Relaxed structures: P4/mmm NbIr(101) on P63/mmc Mg(0001)

2 cells of NbIr(101) on 3 of Mg(0001), with [11-1] along [1-100]; the film is strained by −1.8% and −4.6% in the plane and +2.7% along its normal. The learned potential PET-MAD placed the film on the substrate, for up to three pairs of terminations. DFT then relaxed up to 6 Å on each side of the interface, with the rest of the substrate held and the rest of the film rigid, and the same atoms of each slab alone.

The interface (12 Ir, 15 Mg and 12 Nb atoms), relaxed in r2SCAN+rVV10:
39
Lattice="0 5.4417 0 -4.7126 -2.7208 0 0 0 38.4" pbc="T T F"
Mg -3.142 -1.814 6.829
Mg -1.571 0.907 6.829
Mg 0 3.628 6.829
Mg -4.711 -0.908 9.445
Mg -3.14 1.813 9.445
Mg -1.57 4.534 9.445
Mg -3.142 -1.814 12.042
Mg -1.571 0.907 12.042
Mg 0 3.628 12.042
Mg -1.608 -0.924 14.616
Mg -3.163 1.826 14.617
Mg -0.003 1.799 14.584
Mg -1.54 0.92 17.115
Mg -0.034 3.531 17.124
Mg -3.162 3.582 17.333
Ir -0.777 2.192 19.525
Nb -3.134 0.881 19.706
Nb -0.766 4.939 19.701
Ir -3.116 3.597 19.899
Ir -1.659 0.682 22.026
Ir -4.032 2.015 22.038
Nb -4.035 -0.687 22.099
Nb -1.657 3.382 22.095
Ir -2.473 -0.728 24.411
Nb -0.117 0.632 24.411
Nb -2.473 1.992 24.411
Ir -0.117 3.353 24.411
Nb -3.306 0.549 26.765
Ir -0.95 1.909 26.765
Ir -3.306 3.27 26.765
Nb -0.95 4.63 26.765
Nb -4.154 -0.923 29.066
Nb -1.798 3.158 29.066
Ir -1.785 0.459 29.264
Ir -4.142 1.819 29.264
Ir -2.99 -1.622 31.36
Ir -0.633 2.46 31.36
Nb -0.632 -0.257 31.565
Nb -2.988 1.103 31.565

The strained slab of P4/mmm NbIr(101) alone (12 Ir and 12 Nb atoms), relaxed in r2SCAN+rVV10:
24
Lattice="0 5.4417 0 -4.7126 -2.7208 0 0 0 25.6" pbc="T T F"
Nb -0.473 0.017 6.795
Nb -2.829 1.378 6.795
Ir -2.822 -1.331 7.068
Ir -0.466 2.751 7.068
Ir -1.727 0.565 9.117
Ir -4.084 1.925 9.117
Nb -4.08 -0.789 9.352
Nb -1.724 3.292 9.352
Ir -2.553 -0.865 11.616
Nb -0.196 0.495 11.616
Nb -2.553 1.856 11.616
Ir -0.196 3.216 11.616
Nb -3.386 0.412 13.971
Ir -1.03 1.773 13.971
Ir -3.386 3.133 13.971
Nb -1.03 4.494 13.971
Nb -4.234 -1.06 16.271
Nb -1.877 3.022 16.271
Ir -1.865 0.322 16.469
Ir -4.221 1.683 16.469
Ir -3.069 -1.758 18.565
Ir -0.713 2.323 18.565
Nb -0.711 -0.394 18.771
Nb -3.067 0.967 18.771
